Relaxed surfaces of BaNb7O9 (P4/mmm)

Miller indices refer to the conventional cell with roughly a = 4.2 Å, c = 12.4 Å. A slab's termination, or an adsorbate's site, needn't be the most stable one. Unless it was free, the lattice is the bulk crystal's, which may come from another functional.

A (001) slab (1 Ba, 7 Nb and 9 O atoms), relaxed in RPBE with the first 8 atoms held:
17
Lattice="4.2438 0 0 0 4.2438 0 0 0 26.3612" pbc="T T F"
O 2.122 2.122 6.668
Ba 0 0 6.798
O 2.122 0 8.677
O 0 2.122 8.677
Nb 2.122 2.122 8.748
Nb 2.122 0 10.799
Nb 0 2.122 10.799
O 0 0 10.87
O 2.122 0 12.942
O 0 2.122 12.942
Nb 2.122 2.122 12.933
O 0 0 15.012
Nb 2.122 0 15.132
Nb 0 2.122 15.132
Nb 2.122 2.122 17.066
O 2.122 0 17.172
O 0 2.122 17.172

A (001) slab with F added as an adsorbate (2 Ba, 1 F, 14 Nb and 18 O atoms), relaxed in RPBE with the first 18 atoms held:
35
Lattice="4.2438 4.2438 0 -4.2438 4.2438 0 0 0 26.3612" pbc="T T F"
O 0 2.122 6.677
O -2.122 4.244 6.677
O 2.122 4.244 6.677
O 0 6.366 6.677
Nb -2.122 2.122 6.781
Nb 2.122 2.122 6.781
Nb 0 2.122 8.717
Nb -2.122 4.244 8.717
Nb 2.122 4.244 8.717
Nb 0 6.366 8.717
O 0 0 8.836
O 0 4.244 8.836
Nb -2.122 2.122 10.907
O 0 2.122 10.907
Nb 2.122 2.122 10.907
O -2.122 4.244 10.907
O 2.122 4.244 10.907
O 0 6.366 10.907
O -0.001 0.002 13.001
O -0.006 4.245 12.996
Nb 2.118 4.245 13.048
Nb 0.011 2.123 13.059
Nb -2.128 4.245 13.078
Nb 0.01 6.368 13.057
O -0.02 2.139 15.148
O 2.114 4.247 15.131
O -0.021 6.352 15.146
Nb 2.123 2.146 15.152
O -2.116 4.247 15.197
Nb 2.123 6.346 15.154
O 1.966 2.201 17.135
O 1.965 6.294 17.135
Ba 0.216 4.25 17.35
Ba -3.601 4.249 17.699
F -1.563 4.246 19.143

A (001) slab with F added as an adsorbate (2 Ba, 1 F, 14 Nb and 18 O atoms), relaxed in RPBE with the first 16 atoms held:
35
Lattice="4.2438 4.2438 0 -4.2438 4.2438 0 0 0 26.3612" pbc="T T F"
O -2.122 2.122 6.668
O 2.122 2.122 6.668
Ba 0 0 6.798
Ba 0 4.244 6.798
Nb -2.122 2.122 8.748
O 0 2.122 8.677
Nb 2.122 2.122 8.748
O -2.122 4.244 8.677
O 2.122 4.244 8.677
O 0 6.366 8.677
Nb 0 2.122 10.799
Nb -2.122 4.244 10.799
Nb 2.122 4.244 10.799
Nb 0 6.366 10.799
O 0 0 10.87
O 0 4.244 10.87
Nb -2.122 2.122 12.945
O 0 2.122 12.935
Nb 2.122 2.122 12.935
O -2.122 4.244 12.935
O 2.122 4.244 12.935
O 0 6.366 12.935
O 0 0 15.012
O 0 4.244 15.012
Nb -0.011 2.122 15.135
Nb -2.122 4.233 15.135
Nb 2.122 4.255 15.135
Nb 0.011 6.366 15.135
Nb -2.122 2.122 17.105
O -0.008 2.122 17.163
Nb 2.122 2.122 17.23
O -2.122 4.236 17.163
O 2.122 4.252 17.163
O 0.008 6.366 17.163
F 2.122 2.122 19.165

A (001) slab (2 Ba, 14 Nb and 18 O atoms), relaxed in RPBE with the first 18 atoms held:
34
Lattice="4.2438 4.2438 0 -4.2438 4.2438 0 0 0 26.3612" pbc="T T F"
O 0 2.122 6.677
O -2.122 4.244 6.677
O 2.122 4.244 6.677
O 0 6.366 6.677
Nb -2.122 2.122 6.781
Nb 2.122 2.122 6.781
Nb 0 2.122 8.717
Nb -2.122 4.244 8.717
Nb 2.122 4.244 8.717
Nb 0 6.366 8.717
O 0 0 8.836
O 0 4.244 8.836
Nb -2.122 2.122 10.907
O 0 2.122 10.907
Nb 2.122 2.122 10.907
O -2.122 4.244 10.907
O 2.122 4.244 10.907
O 0 6.366 10.907
O 0 0 12.998
Nb 0 2.122 13.046
Nb -2.123 4.244 13.047
O -0.001 4.244 12.998
Nb 2.121 4.244 13.045
Nb 0 6.366 13.046
Nb 2.12 2.122 15.105
Nb 2.12 6.366 15.105
O -0.001 2.121 15.172
O -2.122 4.244 15.177
O 2.121 4.244 15.167
O -0.001 6.366 15.172
Ba 0.014 4.244 17.049
Ba 4.231 4.243 17.049
O 2.116 2.142 17.181
O 2.115 6.346 17.181
